Relaxed structures from a DFT study of interstitial F at the coincidence interface of Al3Sc(111) with Ta-terminated WC-type TaN(0001)

They can include metastable forms and reference structures, such as a clean host or a free molecule. Learned potentials proposed many of the starting structures, and made any amorphous part.

A slab (Al54FN36Sc18Ta48), relaxed in r2SCAN with the first 36 atoms held:
157
Lattice="8.6688 5.0049 0 -8.6688 5.0049 0 0 0 36.1" pbc="T T F"
N -0.005 0.007 13.74
N -4.333 2.506 13.737
N -1.443 2.498 13.74
N 1.446 2.506 13.737
N -5.771 5.012 13.74
N -2.895 5.012 13.74
N 0.008 5.012 13.74
N 2.885 5.012 13.74
N 5.788 5.012 13.74
N -4.333 7.503 13.74
N -1.443 7.511 13.737
N 1.446 7.503 13.74
Ta -1.443 0.837 15.244
Ta 1.446 0.835 15.197
Ta -5.78 3.341 15.197
Ta -2.886 3.341 15.197
Ta -0.001 3.341 15.197
Ta 2.894 3.341 15.197
Ta 5.779 3.341 15.197
Ta -4.333 5.842 15.244
Ta -1.443 5.84 15.197
Ta 1.447 5.842 15.244
Ta 4.336 5.84 15.197
Ta 0.004 8.346 15.197
Al -1.443 2.571 17.52
Al 4.336 2.571 17.52
Al -8.611 4.976 17.52
Al -5.834 4.976 17.52
Al -2.831 4.976 17.52
Al -0.055 4.976 17.52
Al 2.948 4.976 17.52
Al 5.724 4.976 17.52
Al 1.446 7.576 17.52
Sc -4.333 2.506 17.713
Sc 1.446 2.506 17.713
Sc -1.443 7.511 17.713
Ta -1.444 0.838 6.499
Ta 1.446 0.838 6.499
Ta -5.778 3.34 6.499
Ta -2.888 3.34 6.499
Ta 0.001 3.34 6.499
Ta 2.891 3.34 6.499
Ta 5.78 3.34 6.499
Ta -4.333 5.843 6.499
Ta -1.444 5.843 6.499
Ta 1.446 5.843 6.499
Ta 4.336 5.843 6.499
Ta 0.001 8.345 6.499
N 0.001 0.004 7.973
N -4.333 2.506 7.973
N -1.443 2.506 7.973
N 1.446 2.506 7.973
N 4.336 2.506 7.973
N -5.778 5.009 7.973
N -2.888 5.009 7.973
N 0.001 5.009 7.973
N 2.891 5.009 7.973
N 5.781 5.009 7.973
N -1.443 7.511 7.973
N 1.446 7.511 7.973
Ta -1.443 0.838 9.397
Ta 1.446 0.838 9.396
Ta -5.778 3.34 9.396
Ta -2.888 3.34 9.396
Ta 0.001 3.34 9.396
Ta 2.891 3.34 9.396
Ta 5.781 3.34 9.396
Ta -4.333 5.843 9.397
Ta -1.444 5.843 9.396
Ta 1.446 5.843 9.397
Ta 4.336 5.843 9.396
Ta 0.001 8.345 9.396
N 0 0.004 10.852
N -4.333 2.506 10.851
N -1.443 2.505 10.852
N 1.446 2.506 10.851
N 4.336 2.505 10.852
N -5.777 5.009 10.852
N -2.889 5.009 10.852
N 0.002 5.009 10.852
N 2.89 5.009 10.852
N 5.782 5.009 10.852
N -1.443 7.511 10.851
N 1.446 7.51 10.852
Ta -1.443 0.838 12.307
Ta 1.446 0.838 12.302
Ta -5.778 3.34 12.302
Ta -2.888 3.34 12.302
Ta 0.002 3.34 12.302
Ta 2.891 3.34 12.302
Ta 5.781 3.34 12.302
Ta -4.333 5.843 12.307
Ta -1.444 5.843 12.302
Ta 1.446 5.843 12.307
Ta 4.336 5.843 12.302
Ta 0.001 8.345 12.302
Sc -1.443 0.837 19.962
Al -5.796 3.35 20.002
Al -0.015 3.349 20.006
Al 5.763 3.35 20.003
Al -2.87 3.351 20.002
Al 2.907 3.351 20.003
Al -7.223 5.819 20.001
Sc -4.333 5.842 19.967
Al -1.444 5.819 20.001
Sc 1.445 5.842 19.959
Al 4.335 5.817 19.998
Al 0.019 8.356 20.003
Sc 4.335 4.174 22.348
Al -2.886 1.67 22.367
Al -0.002 1.671 22.372
Al 2.892 1.673 22.372
Sc -7.223 4.179 22.351
Al -4.334 4.182 22.372
Sc -1.448 4.175 22.355
Al 1.444 4.18 22.369
Al 7.224 4.18 22.375
Al -2.892 6.676 22.375
Al -0.001 6.677 22.367
Al 2.887 6.676 22.361
Al 0 0.01 24.73
Sc -4.33 2.508 24.732
Al -1.445 2.503 24.737
Sc 1.44 2.514 24.75
Al 4.334 2.504 24.731
Al -5.776 5.012 24.735
Al -2.887 5.008 24.747
Al -0.006 5.004 24.727
Al 2.897 5.009 24.714
Al 5.778 5.009 24.732
Al 1.444 7.511 24.708
Sc -1.444 7.503 24.756
Sc 1.457 5.841 27.017
Al 1.438 0.892 27.133
Al -2.892 3.33 27.148
Al 2.865 3.335 27.129
Al 5.781 3.358 27.099
Sc 7.225 5.837 27.081
Sc -4.327 5.85 27.105
Al 4.332 5.908 27.13
Al -0.005 8.341 27.108
Al 2.889 8.338 27.078
Al 0.009 3.346 27.169
Al -1.436 5.898 27.199
Al -4.46 4.007 29.409
Sc -7.235 4.208 29.397
Sc 4.322 4.208 29.398
Al 0.099 6.75 29.472
Al -2.908 1.695 29.598
Al 0.013 1.707 29.62
Al 2.867 1.721 29.562
Sc -1.485 4.241 29.551
Al 1.433 4.176 29.585
Al 2.88 6.671 29.596
Al -2.91 6.826 29.62
Al -1.456 9.152 29.586
F -2.483 5.575 30.859

A slab (Al54FN36Sc18Ta48), relaxed in r2SCAN with the first 36 atoms held:
157
Lattice="8.6688 5.0049 0 -8.6688 5.0049 0 0 0 36.1" pbc="T T F"
N -0.005 0.007 13.74
N -4.333 2.506 13.737
N -1.443 2.498 13.74
N 1.446 2.506 13.737
N -5.771 5.012 13.74
N -2.895 5.012 13.74
N 0.008 5.012 13.74
N 2.885 5.012 13.74
N 5.788 5.012 13.74
N -4.333 7.503 13.74
N -1.443 7.511 13.737
N 1.446 7.503 13.74
Ta -1.443 0.837 15.244
Ta 1.446 0.835 15.197
Ta -5.78 3.341 15.197
Ta -2.886 3.341 15.197
Ta -0.001 3.341 15.197
Ta 2.894 3.341 15.197
Ta 5.779 3.341 15.197
Ta -4.333 5.842 15.244
Ta -1.443 5.84 15.197
Ta 1.447 5.842 15.244
Ta 4.336 5.84 15.197
Ta 0.004 8.346 15.197
Al -1.443 2.571 17.52
Al 4.336 2.571 17.52
Al -8.611 4.976 17.52
Al -5.834 4.976 17.52
Al -2.831 4.976 17.52
Al -0.055 4.976 17.52
Al 2.948 4.976 17.52
Al 5.724 4.976 17.52
Al 1.446 7.576 17.52
Sc -4.333 2.506 17.713
Sc 1.446 2.506 17.713
Sc -1.443 7.511 17.713
Ta -1.444 0.838 6.499
Ta 1.446 0.838 6.499
Ta -5.778 3.34 6.499
Ta -2.888 3.34 6.499
Ta 0.001 3.34 6.499
Ta 2.891 3.34 6.499
Ta 5.78 3.34 6.499
Ta -4.333 5.843 6.499
Ta -1.444 5.843 6.499
Ta 1.446 5.843 6.499
Ta 4.336 5.843 6.499
Ta 0.001 8.345 6.499
N 0.001 0.004 7.973
N -4.333 2.506 7.973
N -1.443 2.506 7.973
N 1.446 2.506 7.973
N 4.336 2.506 7.973
N -5.778 5.009 7.973
N -2.888 5.009 7.973
N 0.001 5.009 7.973
N 2.891 5.009 7.973
N 5.781 5.009 7.973
N -1.443 7.511 7.973
N 1.446 7.511 7.973
Ta -1.443 0.838 9.397
Ta 1.446 0.838 9.396
Ta -5.778 3.34 9.396
Ta -2.888 3.34 9.396
Ta 0.001 3.34 9.396
Ta 2.891 3.34 9.396
Ta 5.781 3.34 9.396
Ta -4.333 5.843 9.397
Ta -1.443 5.843 9.396
Ta 1.446 5.843 9.397
Ta 4.336 5.843 9.396
Ta 0.001 8.345 9.396
N 0 0.004 10.852
N -4.333 2.506 10.851
N -1.443 2.505 10.852
N 1.446 2.506 10.851
N 4.336 2.505 10.852
N -5.777 5.009 10.852
N -2.889 5.009 10.852
N 0.002 5.009 10.852
N 2.89 5.009 10.852
N 5.782 5.009 10.852
N -1.443 7.511 10.851
N 1.446 7.51 10.852
Ta -1.443 0.838 12.307
Ta 1.446 0.838 12.302
Ta -5.778 3.34 12.302
Ta -2.888 3.34 12.302
Ta 0.002 3.34 12.302
Ta 2.891 3.34 12.302
Ta 5.781 3.34 12.302
Ta -4.333 5.843 12.307
Ta -1.444 5.843 12.302
Ta 1.446 5.843 12.307
Ta 4.336 5.843 12.302
Ta 0.001 8.345 12.302
Sc -1.444 0.839 19.962
Al -5.797 3.352 20.003
Al -2.872 3.353 20.002
Al -0.018 3.352 20
Al 2.908 3.354 20
Al 5.763 3.352 20.003
Al -7.224 5.82 20
Sc -4.333 5.843 19.966
Al -1.444 5.822 20.001
Sc 1.446 5.844 19.959
Al 4.334 5.821 20.002
Al 0.017 8.357 20.005
Sc -1.448 4.178 22.348
Al -2.887 1.673 22.375
Al -0.006 1.674 22.366
Al 2.893 1.672 22.372
Sc -7.225 4.182 22.355
Al -4.337 4.18 22.374
Al 1.443 4.181 22.36
Sc 4.335 4.176 22.351
Al 7.222 4.18 22.37
Al -2.893 6.678 22.372
Al 0.002 6.679 22.37
Al 2.887 6.682 22.367
Al -0.009 0.013 24.735
Al -1.451 2.515 24.733
Sc 1.437 2.51 24.731
Al 4.33 2.51 24.735
Al -5.787 5.015 24.746
Al -2.898 5.017 24.729
Al -0.009 5.01 24.714
Al 2.883 5.018 24.706
Al 5.779 5.013 24.729
Sc -1.444 7.519 24.748
Al 1.438 7.528 24.729
Sc -4.349 2.518 24.754
Sc 1.425 5.845 27.017
Sc -1.464 0.852 27.081
Al 1.425 0.858 27.14
Al -2.888 3.341 27.097
Al 0.043 3.324 27.131
Al 2.871 3.356 27.075
Sc -4.344 5.845 27.104
Al -1.449 5.88 27.125
Al 4.321 5.862 27.103
Al -2.852 8.336 27.135
Al -5.751 3.32 27.199
Al -0.012 8.345 27.169
Al 2.784 1.881 29.406
Sc -1.429 4.188 29.396
Sc 4.347 4.185 29.392
Sc -7.167 4.195 29.549
Al 2.886 6.572 29.473
Al -2.93 1.715 29.581
Al 0.007 1.694 29.597
Al -4.213 4.139 29.618
Al 1.426 4.205 29.589
Al -2.854 6.689 29.567
Al -0.016 6.707 29.584
Al -1.44 9.168 29.619
F -5.512 4.387 30.856
